Relaxed surfaces of Ag2CdGeSeTe3 (P1)

Miller indices refer to the conventional cell with roughly a = 6.3 Å, b = 6.3 Å, c = 7.5 Å, alpha = 64.8°, beta = 64.8°, gamma = 90.0°. A slab's termination, or an adsorbate's site, needn't be the most stable one. Unless it was free, the lattice is the bulk crystal's, which may come from another functional.

A (101) slab (6 Ag, 3 Cd, 3 Ge, 3 Se and 9 Te atoms), relaxed in r2SCAN+rVV10 with the first 10 atoms held:
24
Lattice="6.2886 0 0 -3.0507 6.828 0 0 0 30.4506" pbc="T T F"
Te 1.477 6.107 12.032
Ag 3.144 4.016 12.809
Te 1.618 1.861 13.679
Ag 0.043 6.452 14.379
Se -1.434 4.383 14.915
Ge -0.021 2.56 15.575
Te 4.818 0.526 16.305
Cd 3.384 5.153 16.973
Te 1.442 3.212 17.641
Ag 3.109 1.12 18.419
Te 1.049 4.761 7.657
Ag 3.179 6.116 8.379
Ag 2.791 3.194 8.997
Se 1.812 0.629 9.346
Ge 0.044 5.485 9.946
Te -1.443 3.458 10.691
Cd 0.177 1.22 11.389
Te -1.468 5.785 19.268
Ag 0.236 3.755 20.171
Se 4.993 1.616 20.278
Ge 3.221 6.582 21.198
Cd 2.963 2.209 21.776
Te 1.768 4.679 22.184
Te 1.382 0.466 23.184

A (011) slab (6 Ag, 3 Cd, 3 Ge, 3 Se and 9 Te atoms), relaxed in r2SCAN+rVV10 with the first 10 atoms held:
24
Lattice="6.3127 0 0 3.1145 6.7991 0 0 0 30.3938" pbc="T T F"
Ag 6.185 5.592 11.97
Te 1.455 0.897 12.812
Cd 3.049 3.102 13.518
Se 7.878 5.215 14.088
Ge 6.178 0.233 14.762
Te 4.805 2.3 15.545
Ag 6.445 4.457 16.118
Te 4.509 6.334 16.764
Ag 3.035 1.631 17.582
Te 7.732 3.735 18.423
Te 4.491 4.836 7.156
Se 1.625 2.449 8.382
Cd 2.665 0.05 8.498
Ge 3.071 4.171 9.139
Te 8.026 6.255 10.025
Ag 6.559 1.664 10.404
Te 4.572 3.47 11.196
Cd 3.083 5.888 19.133
Se 4.767 1.242 19.633
Ge 6.15 3.06 20.376
Te 4.917 5.24 21.204
Ag 2.851 1.094 21.262
Ag 2.872 3.869 22.138
Te 7.165 2.25 22.641

A (010) slab (6 Ag, 3 Cd, 3 Ge, 3 Se and 9 Te atoms), relaxed in r2SCAN+rVV10 with the first 11 atoms held:
24
Lattice="6.3127 0 0 3.15 6.8689 0 0 0 30.4356" pbc="T T F"
Cd 6.235 1.192 11.613
Te 4.828 5.941 12.126
Ag 3.058 3.892 12.755
Se 4.751 1.944 13.668
Ag 6.468 6.718 14.219
Te 7.755 4.417 14.959
Ge 6.166 2.441 15.541
Te 1.382 0.403 16.125
Cd 3.036 5.112 17.167
Te 4.793 2.993 17.681
Ag 3.023 0.944 18.309
Se 5.3 4.818 7.863
Ag 3.313 6.203 8.399
Ag 3.558 3.329 8.975
Te 4.484 0.691 9.403
Ge 6.219 5.426 9.981
Te 7.742 3.381 10.583
Se 7.871 5.847 19.201
Ag 6.187 3.972 19.916
Te 1.226 1.566 20.305
Ge 2.943 6.381 21.127
Cd 3.394 2.067 21.912
Te 4.565 4.567 21.993
Te 4.748 0.072 23.186

A (100) slab (6 Ag, 3 Cd, 3 Ge, 3 Se and 9 Te atoms), relaxed in r2SCAN+rVV10 with the first 11 atoms held:
24
Lattice="6.2886 0 0 -3.0863 6.8506 0 0 0 30.2646" pbc="T T F"
Ag -0.094 2.961 11.883
Se 1.617 4.896 12.791
Cd 3.232 0.173 13.341
Te 4.669 2.437 14.147
Ge 3.03 4.391 14.662
Te -1.796 6.456 15.315
Ag -0.144 1.726 16.38
Te 1.58 3.82 16.747
Ag -0.129 5.892 17.474
Se 4.667 0.977 18.382
Cd 3.196 3.104 18.932
Se 1.619 2.142 7.344
Te 1.525 6.58 8.246
Cd 0.375 4.079 8.487
Ge 2.977 1.528 9.105
Te 4.365 3.617 9.949
Ag 2.772 5.835 10.545
Te 1.559 0.826 11.204
Te -1.699 5.434 19.693
Ge -0.231 0.547 20.289
Te 1.158 2.697 20.896
Ag 0.227 5.287 21.53
Ag 3.05 1.299 22.054
Te 2.116 6.779 22.693

A (100) slab (8 Ag, 4 Cd, 4 Ge, 4 Se and 12 Te atoms), relaxed in r2SCAN+rVV10 with the first 11 atoms held:
32
Lattice="6.2886 0 0 -3.0863 6.8506 0 0 0 35.8555" pbc="T T F"
Te 4.669 2.437 14.147
Ge 3.03 4.391 14.662
Te -1.796 6.456 15.315
Ag -0.144 1.726 16.38
Te 1.58 3.82 16.747
Ag -0.129 5.892 17.474
Se 4.667 0.977 18.382
Cd 3.196 3.104 18.932
Te -1.655 5.368 19.738
Ge -0.208 0.471 20.253
Te 1.255 2.537 20.906
Se 1.694 2.185 7.324
Te 1.557 6.566 8.19
Cd 0.406 4.071 8.51
Ge 3.034 1.522 9.08
Te 4.441 3.56 10.022
Ag 2.791 5.751 10.467
Te 1.578 0.763 11.132
Ag 0.073 2.931 11.936
Se 1.653 4.944 12.782
Cd 3.211 0.188 13.301
Ag -0.273 4.589 21.991
Te 1.531 6.68 22.336
Ag 3.046 1.99 22.948
Se -1.678 3.933 24.096
Cd 3.093 6.052 24.564
Te 1.386 1.519 25.168
Ge -0.207 3.445 25.929
Te 1.154 5.598 26.6
Ag 3.261 1.356 27.05
Ag 3.073 4.184 27.702
Te -1.095 2.738 28.294

A (100) slab (12 Ag, 6 Cd, 6 Ge, 6 Se and 18 Te atoms), relaxed in r2SCAN+rVV10 with the first 26 atoms held:
48
Lattice="7.5137 0 0 -2.3475 11.4672 0 0 0 31.1727" pbc="T T F"
Ag 6.459 0.594 11.697
Ag 1.529 6.328 11.697
Te 2.73 3.895 12.064
Te 5.313 9.629 12.064
Ag 5.322 4.603 12.791
Ag 0.391 10.336 12.791
Se 6.383 2.248 13.699
Se 1.453 7.982 13.699
Cd 1.413 2.716 14.25
Cd 3.996 8.45 14.25
Te 2.887 0.476 15.055
Te 5.47 6.209 15.055
Ge 5.342 1.168 15.57
Ge 0.411 6.901 15.57
Te 1.694 4.719 16.223
Te 4.277 10.453 16.223
Ag 4.216 5.156 17.288
Ag -0.715 10.89 17.288
Te 5.417 2.724 17.655
Te 0.487 8.457 17.655
Ag 0.495 3.431 18.382
Ag 3.078 9.165 18.382
Se 1.557 1.077 19.29
Se 4.14 6.81 19.29
Cd 4.1 1.545 19.84
Cd -0.831 7.278 19.84
Se 3.384 3.244 7.951
Se -1.26 8.752 8.068
Ag -2.013 11.058 8.512
Cd 5.51 3.99 9.059
Te 2.746 7.243 9.273
Cd 0.984 9.366 9.311
Te -0.003 1.975 9.477
Ge 2.523 2.403 9.953
Ge 5.078 8.018 10.041
Te 3.874 0.224 10.638
Te -1.018 5.916 10.677
Te 0.778 5.094 20.556
Te 3.206 10.77 20.603
Ge -1.809 11.34 21.173
Ge 3.217 5.808 21.27
Te 4.574 3.603 21.745
Te -0.78 9.1 21.959
Ag 1.888 9.002 22.214
Ag -0.193 3.361 22.338
Ag 2.518 2.401 22.853
Te 3.294 7.068 23.418
Te 0.374 1.028 23.508

A (10-1) slab (8 Ag, 4 Cd, 4 Ge, 4 Se and 12 Te atoms), relaxed in r2SCAN+rVV10 with the first 12 atoms held:
32
Lattice="6.2886 0 0 -3.122 11.2666 0 0 0 27.476" pbc="T T F"
Se 1.617 7.436 11.601
Ag -0.094 5.306 11.773
Te 1.616 3.146 12.17
Ag -0.108 1.145 12.892
Te -1.796 10.043 13.018
Ge 3.03 7.926 13.477
Te -1.619 5.974 13.999
Cd 3.232 3.608 14.423
Se 4.703 1.489 15.001
Ag -0.129 10.625 15.173
Te 1.58 8.465 15.57
Ag -0.144 6.465 16.291
Te 0.927 7.211 7.333
Se 1.929 2.441 8.079
Cd 0.631 4.699 8.439
Te -1.218 8.681 8.369
Ag 0.187 1.089 9.217
Ag 2.913 7.168 9.286
Te 4.434 4.839 9.709
Ge 3.15 2.625 10.145
Te 4.46 0.466 10.747
Cd -0.218 9.219 10.884
Te 1.252 4.057 16.34
Ge -0.172 1.943 16.92
Te -1.672 11.227 17.354
Ag 3.385 4.321 17.991
Cd 3.074 9.012 18.007
Se 4.42 6.736 18.291
Ag 3.625 0.229 18.981
Ge 0.424 6.602 19.033
Te 5.025 2.512 19.16
Te 1.066 9.016 19.915

A (10-1) slab (12 Ag, 6 Cd, 6 Ge, 6 Se and 18 Te atoms), relaxed in r2SCAN+rVV10 with the first 12 atoms held:
48
Lattice="6.2886 0 0 -3.122 11.2666 0 0 0 34.275" pbc="T T F"
Se 4.703 1.489 15.001
Ag -0.129 10.625 15.173
Te 1.58 8.465 15.57
Ag -0.144 6.465 16.291
Te 1.29 4.095 16.418
Ge -0.172 1.978 16.877
Te 1.467 0.026 17.398
Cd 3.196 8.928 17.823
Se -1.621 6.808 18.4
Ag 2.957 4.677 18.572
Te 4.666 2.517 18.969
Ag 2.942 0.517 19.691
Te 0.902 7.127 7.243
Se 1.908 2.468 8.156
Te -1.162 8.679 8.305
Cd 0.539 4.678 8.456
Ag 2.974 7.088 9.058
Ag 0.131 1.172 9.315
Te 4.451 4.869 9.887
Ge 3.097 2.672 10.236
Te 4.336 0.443 10.706
Cd -0.262 9.09 10.883
Se 1.768 7.486 11.457
Ag 0.063 5.495 11.872
Te 1.512 3.143 12.244
Ag -0.21 1.065 12.78
Te -1.781 10.02 13.016
Ge 3.005 7.935 13.477
Te -1.642 5.984 14.025
Cd 3.227 3.598 14.447
Te 1.217 9.399 19.774
Ge -0.249 7.297 20.311
Te 1.442 5.373 20.782
Cd 0.05 2.97 21.216
Se 1.448 0.83 21.791
Ag 2.917 9.897 21.914
Te -1.609 7.853 22.465
Te 4.229 3.546 23.003
Ag 2.734 6.035 23.148
Ge 2.895 1.393 23.653
Te 1.402 10.678 24.092
Ag 0.082 3.745 24.657
Cd -0.118 8.518 24.934
Se 1.108 6.169 25.196
Ag -2.736 11.004 25.738
Ge 3.457 6.08 25.796
Te 1.788 2.017 25.874
Te -2.243 8.509 26.7

A (111) slab (6 Ag, 3 Cd, 3 Ge, 3 Se and 9 Te atoms), relaxed in r2SCAN+rVV10 with the first 8 atoms held:
24
Lattice="7.5137 0 0 -2.2436 7.216 0 0 0 25.8342" pbc="T T F"
Te 4.041 2.663 11.642
Cd 1.517 7.083 11.947
Ag -0.951 3.764 11.977
Se -1.027 6.361 11.961
Ag 2.842 3.521 14.005
Ge -2.068 7.128 13.981
Te 0.251 2.51 14.094
Te 2.991 6.291 14.192
Te -1.145 6.43 6.801
Se 3.789 2.715 7.659
Cd 6.106 4.04 7.994
Ag 3.212 0.134 8.176
Ag -1.881 7.03 9.358
Ge 2.714 3.555 9.552
Te 0.284 2.646 9.742
Te 2.903 6.158 9.669
Te -0.79 6.223 16.08
Cd 6.328 3.433 16.33
Se 3.831 2.51 16.424
Ag 1.914 7.01 16.638
Ge 2.398 3.81 17.748
Ag 7.174 0.174 17.797
Te 0.278 2.722 18.703
Te 2.919 5.968 18.985

A (111) slab (6 Ag, 3 Cd, 3 Ge, 3 Se and 9 Te atoms), relaxed in r2SCAN+rVV10 with the first 8 atoms held:
24
Lattice="7.5137 0 0 -2.2436 7.216 0 0 0 25.8342" pbc="T T F"
Te 4.041 2.663 11.642
Cd 1.517 7.083 11.947
Ag -0.951 3.764 11.977
Se -1.027 6.361 11.961
Ag 2.842 3.521 14.005
Ge -2.068 7.128 13.981
Te 0.251 2.51 14.094
Te 2.991 6.291 14.192
Te -1.151 6.423 6.816
Se 3.779 2.712 7.663
Cd 6.082 4.031 8.011
Ag 3.197 0.143 8.19
Ag -1.872 7.014 9.385
Ge 2.709 3.551 9.56
Te 0.279 2.638 9.739
Te 2.901 6.155 9.661
Te -0.811 6.193 16.072
Cd 6.287 3.391 16.332
Se 3.808 2.466 16.414
Ag 1.885 6.935 16.656
Ge 2.393 3.889 17.658
Ag 7.23 0.242 17.806
Te 0.296 2.793 18.688
Te 2.998 5.982 18.985

A (101) slab (12 Ag, 6 Cd, 6 Ge, 6 Se and 18 Te atoms), relaxed in r2SCAN+rVV10 with the first 22 atoms held:
48
Lattice="6.2886 0 0 0.1872 13.6559 0 0 0 31.2282" pbc="T T F"
Te 1.477 6.107 12.032
Te 4.715 12.935 12.032
Ag 3.144 4.016 12.809
Ag 6.382 10.843 12.809
Te 1.618 1.861 13.679
Te 4.856 8.689 13.679
Ag 6.332 6.452 14.379
Ag 3.281 13.279 14.379
Se 4.855 4.383 14.915
Se 1.804 11.211 14.915
Ge 6.268 2.56 15.575
Ge 3.217 9.388 15.575
Te 4.818 0.526 16.305
Te 1.767 7.354 16.305
Cd 3.384 5.153 16.973
Cd 0.333 11.981 16.973
Te 1.442 3.212 17.641
Te 4.68 10.04 17.641
Ag 3.109 1.12 18.419
Ag 6.347 7.948 18.419
Te 4.821 5.793 19.289
Te 1.77 12.621 19.289
Te 1.236 4.865 7.752
Te 4.357 11.479 7.787
Ag 6.448 12.885 8.474
Ag 2.805 3.215 9.092
Se 4.888 7.307 9.247
Ag 5.931 9.704 9.167
Se 1.859 0.601 9.366
Ge 6.353 5.531 9.858
Ge 3.246 12.25 9.979
Te 4.888 3.498 10.745
Te 1.782 10.224 10.739
Cd 0.151 1.25 11.3
Cd 3.438 7.97 11.29
Ag 0.269 3.763 20.102
Ag 3.573 10.657 20.146
Se 2.057 8.447 20.234
Se 4.911 1.665 20.331
Ge 6.382 13.439 21.139
Ge 3.205 6.546 21.192
Cd 6.161 8.555 21.506
Cd 2.847 2.335 21.717
Te 1.646 4.754 22.228
Te 5.366 11.257 22.203
Ag 2.932 12.292 22.378
Te 1.218 0.626 23.229
Te 4.519 7.324 23.242

A (101) slab (16 Ag, 8 Cd, 8 Ge, 8 Se and 24 Te atoms), relaxed in r2SCAN+rVV10 with the first 22 atoms held:
64
Lattice="6.2886 0 0 0.1872 13.6559 0 0 0 36.8376" pbc="T T F"
Se 4.855 4.383 14.915
Se 1.804 11.211 14.915
Ge 6.268 2.56 15.575
Ge 3.217 9.388 15.575
Te 4.818 0.526 16.305
Te 1.767 7.354 16.305
Cd 3.384 5.153 16.973
Cd 0.333 11.981 16.973
Te 1.442 3.212 17.641
Te 4.68 10.04 17.641
Ag 3.109 1.12 18.419
Ag 6.347 7.948 18.419
Te 4.821 5.793 19.289
Te 1.77 12.621 19.289
Ag 6.296 3.556 19.989
Ag 3.245 10.384 19.989
Se 4.819 1.487 20.525
Se 1.768 8.315 20.525
Ge 3.181 6.493 21.185
Ge 6.419 13.321 21.185
Te 1.732 4.458 21.914
Te 4.97 11.286 21.914
Te 1.274 4.879 7.764
Te 4.381 11.497 7.812
Ag 0.219 12.852 8.5
Ag 2.8 3.18 9.092
Se 4.916 7.337 9.205
Ag 5.985 9.732 9.173
Se 1.901 0.599 9.39
Ge 6.352 5.556 9.858
Ge 3.313 12.266 10.03
Te 4.893 3.518 10.73
Te 1.812 10.258 10.77
Cd 3.456 7.994 11.244
Cd 0.183 1.286 11.301
Te 1.475 6.152 12.009
Te 4.816 12.93 12.068
Ag 3.108 4.048 12.769
Ag 6.365 10.774 12.85
Te 1.613 1.882 13.679
Te 4.811 8.652 13.671
Ag 3.273 13.291 14.338
Ag 6.337 6.448 14.352
Cd 3.372 2.28 22.561
Cd 0.306 9.085 22.562
Te 1.391 0.385 23.271
Te 4.648 7.177 23.3
Ag 3.177 11.91 23.931
Ag 6.238 5.015 24.001
Te 4.795 2.82 24.935
Te 1.756 9.746 24.924
Ag 0.218 0.765 25.79
Se 2.008 5.509 25.808
Ag 3.49 7.742 25.821
Se 5.017 12.37 25.91
Ge 3.157 3.625 26.801
Ge 6.338 10.526 26.771
Cd 6.131 5.627 27.117
Cd 2.996 13.064 27.342
Te 5.334 8.321 27.83
Te 1.613 1.832 27.862
Ag 2.925 9.405 28.069
Te 4.473 4.406 28.848
Te 1.359 11.38 28.873

A (011) slab (12 Ag, 6 Cd, 6 Ge, 6 Se and 18 Te atoms), relaxed in r2SCAN+rVV10 with the first 22 atoms held:
48
Lattice="7.4785 0 0 2.2204 11.4784 0 0 0 31.2352" pbc="T T F"
Te 7.355 1.849 11.994
Te 4.726 7.589 11.994
Ag 2.466 1.231 12.812
Ag 7.315 6.97 12.812
Te 3.706 3.576 13.653
Te 8.555 9.315 13.653
Cd 6.375 3.045 14.359
Cd 3.746 8.784 14.359
Se 7.678 5.274 14.93
Se 5.049 11.013 14.93
Ge 2.44 4.744 15.604
Ge 7.289 10.484 15.604
Te 6.376 1.114 16.387
Te 3.747 6.853 16.387
Ag 1.542 0.522 16.959
Ag 6.392 6.261 16.959
Te 2.442 3.064 17.605
Te 7.291 8.803 17.605
Ag 5.031 2.445 18.423
Ag 2.402 8.184 18.423
Te 6.271 4.79 19.265
Te 3.642 10.529 19.265
Te 5.797 8.325 7.806
Te 1.181 2.743 7.944
Ag 0.322 0.39 8.702
Se 5.218 4.151 9.165
Cd 7.914 7.593 9.287
Se 2.403 9.465 9.281
Cd 3.521 2.177 9.4
Ge 4.703 9.187 9.945
Ge 7.347 3.575 10.046
Te 6.022 11.315 10.811
Te 1.285 5.594 10.894
Ag 4.03 4.983 11.32
Ag 8.758 10.779 11.29
Cd 1.395 4.143 20.104
Cd 6.252 9.861 20.088
Se 5.35 0.651 20.377
Se 2.802 6.377 20.371
Ge 0.101 0.274 21.207
Ge 4.975 5.794 21.297
Ag 4.045 2.262 21.861
Te 6.435 7.862 22.049
Ag 1.811 8.059 21.969
Te 1.342 2.322 22.177
Ag 4.324 9.205 22.887
Te 4.83 4.383 23.342
Te 9.474 10.348 23.37

A (01-1) slab (16 Ag, 8 Cd, 8 Ge, 8 Se and 24 Te atoms), relaxed in r2SCAN+rVV10 with the first 26 atoms held:
64
Lattice="6.3127 0 0 0.0584 22.5591 0 0 0 27.9306" pbc="T T F"
Se 4.787 3.848 11.624
Se 1.659 15.128 11.624
Ag 3.094 5.993 11.788
Ag 6.279 17.273 11.788
Te 4.864 8.086 12.25
Te 1.736 19.366 12.25
Cd 3.107 10.184 12.847
Cd 6.293 21.463 12.847
Te 1.417 1.297 13.003
Te 4.603 12.577 13.003
Ge 6.201 3.358 13.499
Ge 3.074 14.638 13.499
Te 1.478 5.365 13.965
Te 4.663 16.645 13.965
Ag 0.19 7.731 14.454
Ag 3.376 19.011 14.454
Se 1.624 9.826 15.007
Se 4.809 21.106 15.007
Ag 3.058 0.692 15.171
Ag 6.244 11.971 15.171
Te 4.828 2.785 15.633
Te 1.701 14.064 15.633
Cd 3.072 4.882 16.23
Cd 6.257 16.162 16.23
Te 4.567 7.275 16.386
Te 1.44 18.555 16.386
Te 0.974 15.495 7.426
Te 1.801 2.237 8.107
Se 5.289 9.211 8.146
Se 1.847 20.334 8.219
Te 5.195 13.884 8.397
Ag 0.783 17.999 8.383
Ag 3.442 7.638 8.75
Ag 0.617 22.524 9.081
Ag 3.516 10.532 9.343
Cd 3.077 15.555 9.334
Te 1.319 6.391 9.633
Te 4.628 17.909 9.659
Cd 0.281 3.461 9.868
Ge 3.144 19.978 10.105
Ge 0.071 8.638 10.174
Ag 2.7 1.62 10.593
Te 4.634 22.086 10.635
Te 1.322 10.871 10.783
Ag 6.11 13.392 10.868
Ge 3.03 9.315 16.891
Ge 6.258 20.62 16.864
Te 1.276 0.254 17.244
Te 4.431 11.509 17.265
Ag 3.654 18.025 17.952
Ag 6.222 2.57 18.066
Ag 2.917 13.74 18.135
Se 4.79 15.656 18.395
Se 1.633 4.563 18.453
Ag 6.129 7.042 18.642
Cd 3.516 22.39 18.801
Cd 0.29 11.166 18.9
Te 1.809 8.866 19.143
Te 5.043 20.118 19.101
Ge 0.713 15.735 19.383
Ge 3.552 4.257 19.744
Te 4.557 1.972 20.219
Te 1.282 13.35 20.3
Te 4.758 6.066 20.843

A (01-1) slab (24 Ag, 12 Cd, 12 Ge, 12 Se and 36 Te atoms), relaxed in r2SCAN+rVV10 with the first 26 atoms held:
96
Lattice="6.3127 0 0 0.0584 22.5591 0 0 0 34.6959" pbc="T T F"
Se 1.624 9.826 15.007
Se 4.809 21.106 15.007
Ag 3.058 0.692 15.171
Ag 6.244 11.971 15.171
Te 4.828 2.785 15.633
Te 1.701 14.064 15.633
Cd 3.072 4.882 16.23
Cd 6.257 16.162 16.23
Te 4.567 7.275 16.386
Te 1.44 18.555 16.386
Ge 3.038 9.337 16.881
Ge 6.224 20.616 16.881
Te 1.442 0.064 17.348
Te 4.628 11.344 17.348
Ag 0.155 2.43 17.837
Ag 3.341 13.71 17.837
Se 1.588 4.525 18.389
Se 4.774 15.805 18.389
Ag 6.208 6.67 18.553
Ag 3.081 17.95 18.553
Te 1.665 8.763 19.016
Te 4.851 20.043 19.016
Cd 6.222 10.861 19.613
Cd 3.095 22.14 19.613
Te 4.532 1.974 19.768
Te 1.405 13.254 19.768
Te 0.972 15.5 7.4
Te 1.706 2.252 8.092
Se 5.18 9.085 8.177
Se 1.834 20.281 8.203
Te 5.228 13.851 8.37
Ag 0.719 17.98 8.394
Ag 3.394 7.457 8.867
Ag 0.597 22.476 9.014
Ag 3.386 10.381 9.341
Cd 3.107 15.529 9.264
Te 1.165 6.273 9.586
Te 4.616 17.877 9.737
Cd 0.11 3.341 9.882
Ge 3.105 19.946 10.112
Ge 6.311 8.551 10.197
Te 4.572 22.09 10.521
Ag 2.572 1.576 10.571
Te 1.224 10.812 10.78
Ag 6.068 13.411 10.871
Ag 3.085 5.928 11.573
Se 1.717 15.054 11.571
Se 4.626 3.618 11.667
Ag 0.097 17.223 11.767
Te 4.782 8.032 12.27
Te 1.692 19.458 12.283
Cd 6.183 21.537 12.736
Cd 3.101 10.224 12.797
Te 1.419 1.309 13.038
Te 4.623 12.593 13.04
Ge 6.169 3.359 13.486
Ge 3.064 14.654 13.48
Te 1.501 5.361 13.916
Te 4.681 16.651 13.956
Ag 0.2 7.718 14.417
Ag 3.376 19.014 14.403
Ge 2.99 4.017 20.257
Ge 6.186 15.316 20.262
Te 4.478 6.117 20.617
Te 1.425 17.359 20.701
Ag 0.221 19.774 21.177
Ag 3.212 8.488 21.287
Se 1.586 21.863 21.82
Se 4.818 10.448 21.856
Ag 3.17 12.686 21.874
Ag 6.072 1.392 22.025
Te 1.516 3.537 22.386
Te 4.845 14.804 22.472
Cd 5.97 5.603 22.849
Cd 3.008 16.879 22.914
Te 4.526 19.285 23.069
Te 1.435 7.821 23.282
Ge 6.298 9.941 23.687
Ge 2.989 21.291 23.678
Te 1.36 12.15 23.958
Te 4.302 0.934 24.124
Ag 3.715 7.313 24.803
Ag 6.326 14.439 24.846
Ag 2.674 3.137 24.863
Se 4.766 4.908 25.105
Se 1.681 16.483 25.203
Ag 6.01 19.044 25.354
Cd 3.513 11.75 25.564
Cd 0.189 0.545 25.727
Te 5.035 9.473 25.907
Te 1.748 20.78 25.906
Ge 0.731 5.01 26.055
Ge 3.603 16.169 26.474
Te 4.612 13.889 26.978
Te 1.233 2.684 27.157
Te 4.816 17.968 27.584

A (010) slab (12 Ag, 6 Cd, 6 Ge, 6 Se and 18 Te atoms), relaxed in r2SCAN+rVV10 with the first 24 atoms held:
48
Lattice="6.3127 0 0 -0.0126 13.7379 0 0 0 31.064" pbc="T T F"
Cd 6.235 1.192 11.613
Cd 3.072 8.061 11.613
Te 4.828 5.941 12.126
Te 1.665 12.81 12.126
Ag 3.058 3.892 12.755
Ag 6.208 10.761 12.755
Se 4.751 1.944 13.668
Se 1.588 8.813 13.668
Ag 0.155 6.718 14.219
Ag 3.305 13.586 14.219
Te 1.442 4.417 14.959
Te 4.592 11.286 14.959
Ge 6.166 2.441 15.541
Ge 3.003 9.31 15.541
Te 1.382 0.403 16.125
Te 4.532 7.272 16.125
Cd 3.036 5.112 17.167
Cd 6.186 11.981 17.167
Te 4.793 2.993 17.681
Te 1.63 9.862 17.681
Ag 3.023 0.944 18.309
Ag 6.173 7.812 18.309
Se 1.553 5.865 19.223
Se 4.703 12.734 19.223
Se 5.106 4.996 7.992
Se 2.08 11.599 8.002
Ag 0.099 12.962 8.571
Ag 3.535 3.451 9.135
Ag 0.586 9.836 9.181
Te 1.631 7.334 9.318
Te 4.445 0.706 9.437
Ge 6.214 5.505 9.92
Ge 3.119 12.26 10.012
Te 4.633 10.202 10.607
Te 1.357 3.396 10.662
Ag 6.216 3.949 19.821
Ag 2.997 10.906 19.9
Te 4.309 8.42 20.31
Te 1.305 1.559 20.363
Ge 2.953 6.32 21.109
Ge 6.157 13.229 21.065
Te 0.986 11.008 21.817
Cd 3.473 2.119 21.915
Te 4.675 4.588 21.984
Cd 6.291 8.215 22.073
Ag 3.177 12.226 22.562
Te 5.002 0.237 23.286
Te 1.839 6.848 23.371

A (113) slab (10 Ag, 5 Cd, 5 Ge, 5 Se and 15 Te atoms), relaxed in r2SCAN+rVV10 with the first 16 atoms held:
40
Lattice="8.9356 0 0 -4.3975 10.7008 0 0 0 25.935" pbc="T T F"
Cd 2.428 3.149 11.069
Ag 6.563 3.104 11.057
Te 2.416 5.959 11.137
Te -2.253 5.868 11.178
Se 4.564 9.271 12.245
Te 0.058 9.651 12.238
Ag 0.072 6.867 12.331
Ge 4.559 6.873 12.297
Ag -2.319 10.145 13.576
Cd 2.481 10.19 13.588
Te 2.198 2.209 13.697
Te 6.867 2.3 13.656
Ge 0.075 3.213 14.816
Ag 4.523 3.207 14.85
Se 0.079 5.612 14.764
Te 4.509 5.991 14.757
Te 4.794 6.037 6.876
Se 0.244 5.842 8.009
Te 2.134 9.539 8.225
Ge -0.99 3.942 8.325
Ag 5.37 3.928 8.391
Te -2.021 9.867 8.378
Cd -2.145 7.107 8.493
Ag 2.871 6.876 8.567
Ag 4.42 9.96 9.674
Ge 0.152 10.289 9.708
Te 0.072 2.153 9.844
Se 4.486 2.031 9.876
Te -1.766 9.246 16.117
Cd -2.048 6.436 16.218
Te 2.272 9.156 16.187
Ag 2.151 6.31 16.252
Ag 4.708 10.258 16.586
Se 4.723 1.868 17.134
Te 0.102 2.279 17.253
Cd 2.661 3.321 17.695
Ge 0.239 10.155 17.682
Ag 6.659 3.482 17.835
Te 3.143 5.766 18.804
Te 5.942 5.83 18.849
